Relaxed surfaces of Pd13S2 (P-1)

Miller indices refer to the conventional cell with roughly a = 5.0 Å, b = 6.6 Å, c = 7.8 Å, alpha = 66.8°, beta = 88.3°, gamma = 82.5°. A slab's termination, or an adsorbate's site, needn't be the most stable one. Unless it was free, the lattice is the bulk crystal's, which may come from another functional.

A (001) slab (26 Pd and 4 S atoms), relaxed in RPBE:
30
Lattice="5.0537 0 0 0.8726 6.6484 0 0 0 27.7434" pbc="T T F"
Pd 2.806 6.305 7.394
S 4.166 3.298 7.469
Pd 1.16 2.327 7.864
Pd 5.372 5.174 8.192
Pd 3.68 1.333 8.68
Pd 2.855 4.175 9.161
Pd 1.039 0.28 9.834
Pd 5.266 3.199 10.333
Pd 4.427 5.999 10.742
Pd 2.804 2.052 11.259
Pd 1.941 5.012 11.8
S 1.119 2.993 12.4
Pd 0.148 0.962 12.453
Pd 4.293 3.986 13.117
Pd 2.716 0.077 13.346
Pd 2.077 2.74 14.398
Pd 1.373 5.48 14.627
Pd 4.644 1.855 15.29
S 4.546 6.472 15.343
Pd 3.725 4.454 15.943
Pd 1.989 0.765 16.484
Pd 1.238 3.466 17.001
Pd 5.453 6.266 17.41
Pd 3.753 2.537 17.91
Pd 2.81 5.29 18.583
Pd 1.113 1.484 19.064
Pd 5.347 4.291 19.551
Pd 3.633 0.49 19.88
Pd 2.859 3.16 20.349
S 1.5 6.167 20.275

A (001) slab with H added as an adsorbate (1 H, 52 Pd and 8 S atoms), relaxed in RPBE with the first 30 atoms held:
61
Lattice="-4.1811 6.6484 0 -5.9263 -6.6484 0 0 0 27.7434" pbc="T T F"
Pd -8.174 -0.343 6.144
Pd -3.12 -0.343 6.144
S -6.814 -3.35 6.219
S -5.942 3.298 6.219
Pd -4.766 -4.321 6.614
Pd -3.894 2.327 6.614
Pd -5.608 -1.474 6.942
Pd -4.735 5.174 6.942
Pd -6.428 1.333 7.43
Pd -1.374 1.333 7.43
Pd -8.125 -2.473 7.911
Pd -3.071 -2.473 7.911
Pd -9.068 0.28 8.584
Pd -4.014 0.28 8.584
Pd -5.714 -3.449 9.083
Pd -4.841 3.199 9.083
Pd -6.553 -0.649 9.492
Pd -1.499 -0.649 9.492
Pd -7.304 2.052 10.009
Pd -2.25 2.052 10.009
Pd -9.039 -1.637 10.55
Pd -3.985 -1.637 10.55
Pd -5.778 -5.687 11.203
S -4.807 -3.655 11.15
Pd -4.905 0.962 11.203
S -3.934 2.993 11.15
Pd -6.687 -2.663 11.867
Pd -5.815 3.986 11.867
Pd -7.391 0.077 12.096
Pd -2.338 0.077 12.096
Pd -2.98 2.735 13.147
Pd -3.867 -3.903 13.152
Pd -4.552 -1.164 13.378
Pd -3.682 5.475 13.379
Pd -5.473 1.844 14.027
Pd -6.35 -4.806 14.057
S -6.443 -0.191 14.092
S -1.391 -0.191 14.095
Pd -7.25 -2.214 14.695
Pd -2.209 -2.203 14.705
Pd -8.132 0.76 15.218
Pd -3.07 0.764 15.241
Pd -3.835 3.459 15.742
Pd -4.701 -3.19 15.754
Pd -5.532 -0.387 16.158
Pd -0.495 -0.364 16.179
Pd -6.366 2.515 16.648
Pd -7.251 -4.117 16.689
Pd -8.171 -1.371 17.275
Pd -3.132 -1.354 17.327
Pd -4.821 -5.187 17.8
Pd -3.963 1.484 17.827
Pd -5.629 -2.377 18.307
Pd -4.789 4.312 18.264
Pd -6.502 0.453 18.628
Pd -1.409 0.494 18.712
S -9.425 -0.535 19.022
S -4.443 -0.489 19.021
Pd -7.237 3.146 19.085
Pd -2.229 3.213 19.137
H -1.582 1.84 19.819

A (001) slab with H added as an adsorbate (1 H, 52 Pd and 8 S atoms), relaxed in RPBE with the first 30 atoms held:
61
Lattice="-4.1811 6.6484 0 -5.9263 -6.6484 0 0 0 27.7434" pbc="T T F"
Pd -8.174 -0.343 6.144
Pd -3.12 -0.343 6.144
S -6.814 -3.35 6.219
S -5.942 3.298 6.219
Pd -4.766 -4.321 6.614
Pd -3.894 2.327 6.614
Pd -5.608 -1.474 6.942
Pd -4.735 5.174 6.942
Pd -6.428 1.333 7.43
Pd -1.374 1.333 7.43
Pd -8.125 -2.473 7.911
Pd -3.071 -2.473 7.911
Pd -9.068 0.28 8.584
Pd -4.014 0.28 8.584
Pd -5.714 -3.449 9.083
Pd -4.841 3.199 9.083
Pd -6.553 -0.649 9.492
Pd -1.499 -0.649 9.492
Pd -7.304 2.052 10.009
Pd -2.25 2.052 10.009
Pd -9.039 -1.637 10.55
Pd -3.985 -1.637 10.55
Pd -5.778 -5.687 11.203
S -4.807 -3.655 11.15
Pd -4.905 0.962 11.203
S -3.934 2.993 11.15
Pd -6.687 -2.663 11.867
Pd -5.815 3.986 11.867
Pd -7.391 0.077 12.096
Pd -2.338 0.077 12.096
Pd -2.992 2.719 13.15
Pd -3.871 -3.927 13.155
Pd -4.547 -1.185 13.384
Pd -3.672 5.464 13.378
Pd -6.358 -4.835 14.047
Pd -5.484 1.812 14.039
S -6.448 -0.226 14.094
S -1.391 -0.229 14.091
Pd -7.259 -2.24 14.714
Pd -2.212 -2.241 14.707
Pd -8.14 0.723 15.228
Pd -3.073 0.732 15.226
Pd -3.833 3.436 15.741
Pd -4.713 -3.229 15.759
Pd -5.539 -0.404 16.167
Pd -0.502 -0.404 16.171
Pd -7.255 -4.159 16.683
Pd -6.377 2.484 16.671
Pd -8.181 -1.375 17.333
Pd -3.134 -1.419 17.324
Pd -3.943 1.462 17.797
Pd -4.833 -5.239 17.851
Pd -5.651 -2.387 18.322
Pd -4.762 4.233 18.271
Pd -6.446 0.434 18.651
Pd -1.456 0.418 18.662
H -4.753 -3.794 19.025
S -4.37 -0.477 19.036
S -9.514 -0.575 19.055
Pd -2.217 3.14 19.115
Pd -7.209 3.114 19.16

A (001) slab with H added as an adsorbate (1 H, 52 Pd and 8 S atoms), relaxed in RPBE with the first 30 atoms held:
61
Lattice="-4.1811 6.6484 0 -5.9263 -6.6484 0 0 0 27.7434" pbc="T T F"
Pd -8.174 -0.343 6.144
Pd -3.12 -0.343 6.144
S -6.814 -3.35 6.219
S -5.942 3.298 6.219
Pd -4.766 -4.321 6.614
Pd -3.894 2.327 6.614
Pd -5.608 -1.474 6.942
Pd -4.735 5.174 6.942
Pd -6.428 1.333 7.43
Pd -1.374 1.333 7.43
Pd -8.125 -2.473 7.911
Pd -3.071 -2.473 7.911
Pd -9.068 0.28 8.584
Pd -4.014 0.28 8.584
Pd -5.714 -3.449 9.083
Pd -4.841 3.199 9.083
Pd -6.553 -0.649 9.492
Pd -1.499 -0.649 9.492
Pd -7.304 2.052 10.009
Pd -2.25 2.052 10.009
Pd -9.039 -1.637 10.55
Pd -3.985 -1.637 10.55
Pd -5.778 -5.687 11.203
S -4.807 -3.655 11.15
Pd -4.905 0.962 11.203
S -3.934 2.993 11.15
Pd -6.687 -2.663 11.867
Pd -5.815 3.986 11.867
Pd -7.391 0.077 12.096
Pd -2.338 0.077 12.096
Pd -3.853 -3.923 13.146
Pd -2.994 2.733 13.153
Pd -4.554 -1.18 13.377
Pd -3.681 5.474 13.379
Pd -6.345 -4.813 14.028
S -6.445 -0.203 14.092
S -1.39 -0.196 14.093
Pd -5.476 1.83 14.053
Pd -7.267 -2.216 14.704
Pd -2.198 -2.222 14.69
Pd -3.079 0.74 15.234
Pd -8.123 0.754 15.24
Pd -4.705 -3.201 15.738
Pd -3.821 3.444 15.754
Pd -5.546 -0.392 16.165
Pd -0.476 -0.407 16.155
Pd -7.239 -4.151 16.65
Pd -6.365 2.519 16.68
Pd -8.184 -1.367 17.33
Pd -3.12 -1.379 17.285
Pd -4.827 -5.171 17.823
Pd -3.944 1.441 17.837
Pd -5.668 -2.375 18.264
Pd -4.734 4.266 18.324
Pd -1.43 0.44 18.625
H -5.931 2.279 18.629
Pd -6.459 0.452 18.681
S -4.388 -0.587 19.034
S -9.469 -0.486 19.036
Pd -2.167 3.131 19.093
Pd -3.107 -3.429 19.159

A (001) slab with S added as an adsorbate (52 Pd and 9 S atoms), relaxed in RPBE with the first 30 atoms held:
61
Lattice="-4.1811 6.6484 0 -5.9263 -6.6484 0 0 0 27.7434" pbc="T T F"
Pd -8.174 -0.343 6.144
Pd -3.12 -0.343 6.144
S -6.814 -3.35 6.219
S -5.942 3.298 6.219
Pd -4.766 -4.321 6.614
Pd -3.894 2.327 6.614
Pd -5.608 -1.474 6.942
Pd -4.735 5.174 6.942
Pd -6.428 1.333 7.43
Pd -1.374 1.333 7.43
Pd -8.125 -2.473 7.911
Pd -3.071 -2.473 7.911
Pd -9.068 0.28 8.584
Pd -4.014 0.28 8.584
Pd -5.714 -3.449 9.083
Pd -4.841 3.199 9.083
Pd -6.553 -0.649 9.492
Pd -1.499 -0.649 9.492
Pd -7.304 2.052 10.009
Pd -2.25 2.052 10.009
Pd -9.039 -1.637 10.55
Pd -3.985 -1.637 10.55
Pd -5.778 -5.687 11.203
S -4.807 -3.655 11.15
Pd -4.905 0.962 11.203
S -3.934 2.993 11.15
Pd -6.687 -2.663 11.867
Pd -5.815 3.986 11.867
Pd -7.391 0.077 12.096
Pd -2.338 0.077 12.096
Pd -3.854 -3.924 13.134
Pd -2.984 2.727 13.149
Pd -4.545 -1.191 13.374
Pd -3.665 5.44 13.365
Pd -5.483 1.809 14.029
Pd -6.369 -4.785 14.059
S -6.44 -0.242 14.091
S -1.346 -0.2 14.087
Pd -2.187 -2.218 14.676
Pd -7.298 -2.204 14.805
Pd -8.198 0.707 15.147
Pd -3.055 0.735 15.195
Pd -4.693 -3.135 15.675
Pd -3.851 3.433 15.749
Pd -5.516 -0.353 16.162
Pd -0.515 -0.428 16.203
Pd -6.419 2.485 16.618
Pd -7.289 -4.191 16.707
Pd -3.068 -1.358 17.342
Pd -8.24 -1.268 17.432
Pd -4.779 -5.148 17.652
Pd -3.86 1.429 17.775
Pd -5.642 -2.323 18.269
Pd -4.894 3.999 18.299
Pd -6.416 0.532 18.638
Pd -1.058 0.235 18.849
S -4.365 -0.434 19.025
Pd -3.183 -3.522 19.117
Pd -2.242 3.204 19.213
S -3.461 5.298 19.419
S -6.023 -4.325 19.453

A (001) slab (52 Pd and 8 S atoms), relaxed in RPBE with the first 30 atoms held:
60
Lattice="-4.1811 6.6484 0 -5.9263 -6.6484 0 0 0 27.7434" pbc="T T F"
Pd -8.174 -0.343 6.144
Pd -3.12 -0.343 6.144
S -6.814 -3.35 6.219
S -5.942 3.298 6.219
Pd -4.766 -4.321 6.614
Pd -3.894 2.327 6.614
Pd -5.608 -1.474 6.942
Pd -4.735 5.174 6.942
Pd -6.428 1.333 7.43
Pd -1.374 1.333 7.43
Pd -8.125 -2.473 7.911
Pd -3.071 -2.473 7.911
Pd -9.068 0.28 8.584
Pd -4.014 0.28 8.584
Pd -5.714 -3.449 9.083
Pd -4.841 3.199 9.083
Pd -6.553 -0.649 9.492
Pd -1.499 -0.649 9.492
Pd -7.304 2.052 10.009
Pd -2.25 2.052 10.009
Pd -9.039 -1.637 10.55
Pd -3.985 -1.637 10.55
Pd -5.778 -5.687 11.203
S -4.807 -3.655 11.15
Pd -4.905 0.962 11.203
S -3.934 2.993 11.15
Pd -6.687 -2.663 11.867
Pd -5.815 3.986 11.867
Pd -7.391 0.077 12.096
Pd -2.338 0.077 12.096
Pd -3.855 -3.921 13.141
Pd -2.97 2.728 13.14
Pd -4.526 -1.196 13.386
Pd -3.674 5.452 13.383
Pd -5.464 1.815 14.014
Pd -6.353 -4.802 14.08
S -6.423 -0.234 14.081
S -1.377 -0.2 14.085
Pd -2.176 -2.226 14.698
Pd -7.263 -2.226 14.752
Pd -8.136 0.72 15.166
Pd -3.039 0.778 15.24
Pd -4.686 -3.17 15.728
Pd -3.812 3.436 15.743
Pd -5.486 -0.365 16.139
Pd -0.5 -0.371 16.173
Pd -6.363 2.463 16.619
Pd -7.256 -4.152 16.8
Pd -8.203 -1.269 17.287
Pd -3.082 -1.33 17.34
Pd -4.788 -5.163 17.686
Pd -3.811 1.431 17.881
Pd -4.882 4.089 18.243
Pd -5.648 -2.357 18.265
Pd -6.455 0.496 18.612
Pd -1.112 0.307 18.733
Pd -3.162 -3.522 19.047
S -4.438 -0.519 19.026
S -9.385 -1.111 19.234
Pd -2.291 3.405 19.203
